Relaxed surfaces of Rh3O6Cs (Cmcm)

Miller indices refer to the conventional cell with roughly a = 9.2 Å, b = 5.3 Å, c = 13.9 Å. A slab's termination, or an adsorbate's site, needn't be the most stable one. Unless it was free, the lattice is the bulk crystal's, which may come from another functional.

A (001) slab (4 Cs, 24 O and 12 Rh atoms), relaxed in RPBE:
40
Lattice="5.3998 0 0 0 9.3472 0 0 0 30.8197" pbc="T T F"
Cs 1.819 0 8.579
O 3.613 0 10.838
O 0.905 1.549 10.828
O 3.594 3.106 10.842
O 3.594 6.241 10.842
O 0.905 7.798 10.828
O 0.888 4.674 10.851
Rh 0.005 0 11.83
Rh 2.705 1.567 11.819
Rh 5.394 3.115 11.78
Rh 2.693 4.674 11.769
Rh 5.394 6.232 11.78
Rh 2.705 7.78 11.819
O 4.497 4.674 12.744
O 1.804 0 12.771
O 4.504 1.565 12.78
O 1.793 3.126 12.76
O 1.793 6.221 12.76
O 4.504 7.782 12.78
Cs 3.592 0 15.428
Cs 0.892 4.674 15.391
O 1.804 3.109 18.04
O 4.504 4.674 18.048
O 1.804 6.239 18.04
O 1.797 0 18.076
O 4.493 1.547 18.06
O 4.493 7.8 18.06
Rh 2.694 1.558 19.039
Rh 0.005 3.106 19
Rh 2.705 4.674 18.99
Rh 0.005 6.241 19
Rh 2.694 7.789 19.039
Rh 5.393 0 19.051
O 3.588 0 19.969
O 0.894 1.568 19.978
O 3.605 3.125 19.992
O 0.913 4.674 19.982
O 3.605 6.222 19.992
O 0.894 7.78 19.978
Cs 4.518 4.674 22.241

A (001) slab with O added as an adsorbate (8 Cs, 49 O and 24 Rh atoms), relaxed in RPBE with the first 42 atoms held:
81
Lattice="5.3998 9.3472 0 -5.3998 9.3472 0 0 0 30.8197" pbc="T T F"
Cs -3.584 9.347 7.326
Cs 1.816 9.347 7.326
O 0.887 4.674 9.598
O -1.805 6.241 9.589
O 3.594 6.241 9.589
O -4.495 7.798 9.575
O 0.905 7.798 9.575
O -1.786 9.347 9.584
O 3.614 9.347 9.584
O -4.495 10.896 9.575
O 0.905 10.896 9.575
O -1.805 12.454 9.589
O 3.594 12.454 9.589
O 0.887 14.021 9.598
Rh -0.007 3.116 10.529
Rh 2.693 4.674 10.516
Rh -0.007 6.232 10.529
Rh -0.007 12.463 10.529
Rh 2.693 14.021 10.516
Rh -0.007 15.579 10.529
Rh -2.694 7.78 10.566
Rh 2.706 7.78 10.566
Rh -5.394 9.347 10.578
Rh 0.006 9.347 10.578
Rh -2.694 10.915 10.566
Rh 2.706 10.915 10.566
O -0.896 1.565 11.527
O 1.793 3.126 11.507
O -0.904 4.674 11.492
O 1.793 6.221 11.507
O -0.896 7.782 11.527
O -3.594 9.347 11.519
O 1.806 9.347 11.519
O -0.896 10.913 11.527
O 1.793 12.473 11.507
O -0.904 14.021 11.492
O 1.793 15.568 11.507
O -0.896 17.129 11.527
Cs 0.892 4.674 14.142
Cs 0.892 14.021 14.142
Cs -1.808 9.347 14.178
Cs 3.592 9.347 14.178
O -0.996 7.784 16.741
O -3.673 9.347 16.717
O -0.996 10.911 16.741
O 1.683 3.115 16.77
O -1.007 4.613 16.767
O 1.738 6.246 16.764
O 1.708 9.347 16.819
O 1.738 12.448 16.764
O -1.007 14.081 16.767
O 1.683 15.58 16.77
O 4.401 7.892 17.073
O 4.401 10.803 17.073
Rh 2.602 4.685 17.726
Rh -0.102 6.212 17.691
Rh -2.788 7.778 17.731
Rh -0.123 9.347 17.744
Rh -2.788 10.916 17.731
Rh -0.102 12.482 17.691
Rh 2.602 14.009 17.726
Rh -0.087 3.102 17.807
Rh 2.533 7.799 17.843
Rh 2.533 10.896 17.843
Rh -0.087 15.592 17.807
Rh -5.34 9.347 17.986
O -1.901 9.347 18.636
O 0.809 4.691 18.723
O -1.881 6.22 18.688
O 0.711 7.744 18.691
O 0.711 10.951 18.691
O -1.881 12.474 18.688
O 0.809 14.004 18.723
O 3.475 6.201 18.776
O -4.456 7.725 18.811
O -4.456 10.97 18.811
O 3.475 12.493 18.776
O 2.941 9.347 19.141
O 4.286 9.347 19.559
Cs -0.998 4.738 20.999
Cs -0.998 13.957 20.999

A (001) slab with O2H added as an adsorbate (8 Cs, 1 H, 50 O and 24 Rh atoms), relaxed in RPBE with the first 42 atoms held:
83
Lattice="5.3998 9.3472 0 -5.3998 9.3472 0 0 0 30.8197" pbc="T T F"
Cs -3.584 9.347 7.326
Cs 1.816 9.347 7.326
O 0.887 4.674 9.598
O -1.805 6.241 9.589
O 3.594 6.241 9.589
O -4.495 7.798 9.575
O 0.905 7.798 9.575
O -1.786 9.347 9.584
O 3.614 9.347 9.584
O -4.495 10.896 9.575
O 0.905 10.896 9.575
O -1.805 12.454 9.589
O 3.594 12.454 9.589
O 0.887 14.021 9.598
Rh -0.007 3.116 10.529
Rh 2.693 4.674 10.516
Rh -0.007 6.232 10.529
Rh -0.007 12.463 10.529
Rh 2.693 14.021 10.516
Rh -0.007 15.579 10.529
Rh -2.694 7.78 10.566
Rh 2.706 7.78 10.566
Rh -5.394 9.347 10.578
Rh 0.006 9.347 10.578
Rh -2.694 10.915 10.566
Rh 2.706 10.915 10.566
O -0.896 1.565 11.527
O 1.793 3.126 11.507
O -0.904 4.674 11.492
O 1.793 6.221 11.507
O -0.896 7.782 11.527
O -3.594 9.347 11.519
O 1.806 9.347 11.519
O -0.896 10.913 11.527
O 1.793 12.473 11.507
O -0.904 14.021 11.492
O 1.793 15.568 11.507
O -0.896 17.129 11.527
Cs 0.892 4.674 14.142
Cs 0.892 14.021 14.142
Cs -1.808 9.347 14.178
Cs 3.592 9.347 14.178
O -0.901 4.675 16.809
O -3.593 6.235 16.784
O 1.796 6.233 16.788
O -0.906 7.797 16.808
O 4.492 7.795 16.81
O -3.597 9.347 16.823
O 1.79 9.349 16.815
O -0.9 10.887 16.838
O 4.486 10.891 16.786
O -3.6 12.448 16.773
O 1.795 12.46 16.803
O -0.894 14.013 16.775
Rh -0.001 3.096 17.748
Rh -2.696 14.01 17.733
Rh 0.007 15.575 17.749
Rh -2.702 4.676 17.757
Rh 0.002 6.24 17.76
Rh -2.704 7.784 17.792
Rh 2.686 7.787 17.775
Rh 0 9.334 17.812
Rh 5.394 9.349 17.788
Rh -2.71 10.911 17.794
Rh 2.695 10.906 17.786
Rh -0.002 12.465 17.773
O 0.89 1.563 18.731
O -1.794 3.124 18.726
O 0.901 4.663 18.682
O -1.792 6.217 18.737
O -1.812 9.349 18.704
O 3.59 9.34 18.698
O 0.895 10.912 18.707
O -1.8 12.478 18.743
O 0.901 14.024 18.74
O -1.796 15.569 18.693
O 0.889 17.126 18.704
O 0.907 7.769 18.784
H 1.08 7.431 20.762
Cs -0.886 4.647 21.282
Cs -1.225 14.259 21.275
O 0.847 7.23 21.706
O 1.617 6.078 22.037

A (001) slab (8 Cs, 48 O and 24 Rh atoms), relaxed in RPBE with the first 42 atoms held:
80
Lattice="5.3998 9.3472 0 -5.3998 9.3472 0 0 0 30.8197" pbc="T T F"
Cs -3.584 9.347 7.326
Cs 1.816 9.347 7.326
O 0.887 4.674 9.598
O -1.805 6.241 9.589
O 3.594 6.241 9.589
O -4.495 7.798 9.575
O 0.905 7.798 9.575
O -1.786 9.347 9.584
O 3.614 9.347 9.584
O -4.495 10.896 9.575
O 0.905 10.896 9.575
O -1.805 12.454 9.589
O 3.594 12.454 9.589
O 0.887 14.021 9.598
Rh -0.007 3.116 10.529
Rh 2.693 4.674 10.516
Rh -0.007 6.232 10.529
Rh -0.007 12.463 10.529
Rh 2.693 14.021 10.516
Rh -0.007 15.579 10.529
Rh -2.694 7.78 10.566
Rh 2.706 7.78 10.566
Rh -5.394 9.347 10.578
Rh 0.006 9.347 10.578
Rh -2.694 10.915 10.566
Rh 2.706 10.915 10.566
O -0.896 1.565 11.527
O 1.793 3.126 11.507
O -0.904 4.674 11.492
O 1.793 6.221 11.507
O -0.896 7.782 11.527
O -3.594 9.347 11.519
O 1.806 9.347 11.519
O -0.896 10.913 11.527
O 1.793 12.473 11.507
O -0.904 14.021 11.492
O 1.793 15.568 11.507
O -0.896 17.129 11.527
Cs 0.892 4.674 14.142
Cs 0.892 14.021 14.142
Cs -1.808 9.347 14.178
Cs 3.592 9.347 14.178
O -0.859 1.558 16.816
O -0.847 4.684 16.795
O -3.548 6.248 16.79
O 1.852 6.249 16.79
O -0.859 7.81 16.815
O -3.555 9.357 16.826
O 1.846 9.358 16.829
O -0.859 10.905 16.803
O -3.548 12.467 16.792
O 1.852 12.467 16.788
O -0.848 14.032 16.806
O -0.86 17.157 16.805
Rh -2.646 4.684 17.74
Rh 0.054 12.461 17.75
Rh -2.648 14.032 17.742
Rh 0.053 3.119 17.754
Rh 0.054 6.25 17.753
Rh -2.66 7.799 17.79
Rh 2.743 7.799 17.791
Rh -5.358 9.355 17.802
Rh 0.04 9.361 17.801
Rh -2.656 10.915 17.789
Rh 2.74 10.917 17.791
Rh 0.054 15.601 17.752
O -1.747 3.136 18.744
O 0.962 4.684 18.739
O -1.747 6.232 18.742
O -4.458 7.79 18.735
O 0.942 7.791 18.722
O -1.764 9.357 18.721
O 3.636 9.359 18.719
O -4.457 10.925 18.722
O 0.941 10.926 18.736
O -1.746 12.482 18.741
O 0.961 14.031 18.727
O -1.746 15.579 18.746
Cs -0.832 4.688 20.993
Cs -0.823 14.02 20.99
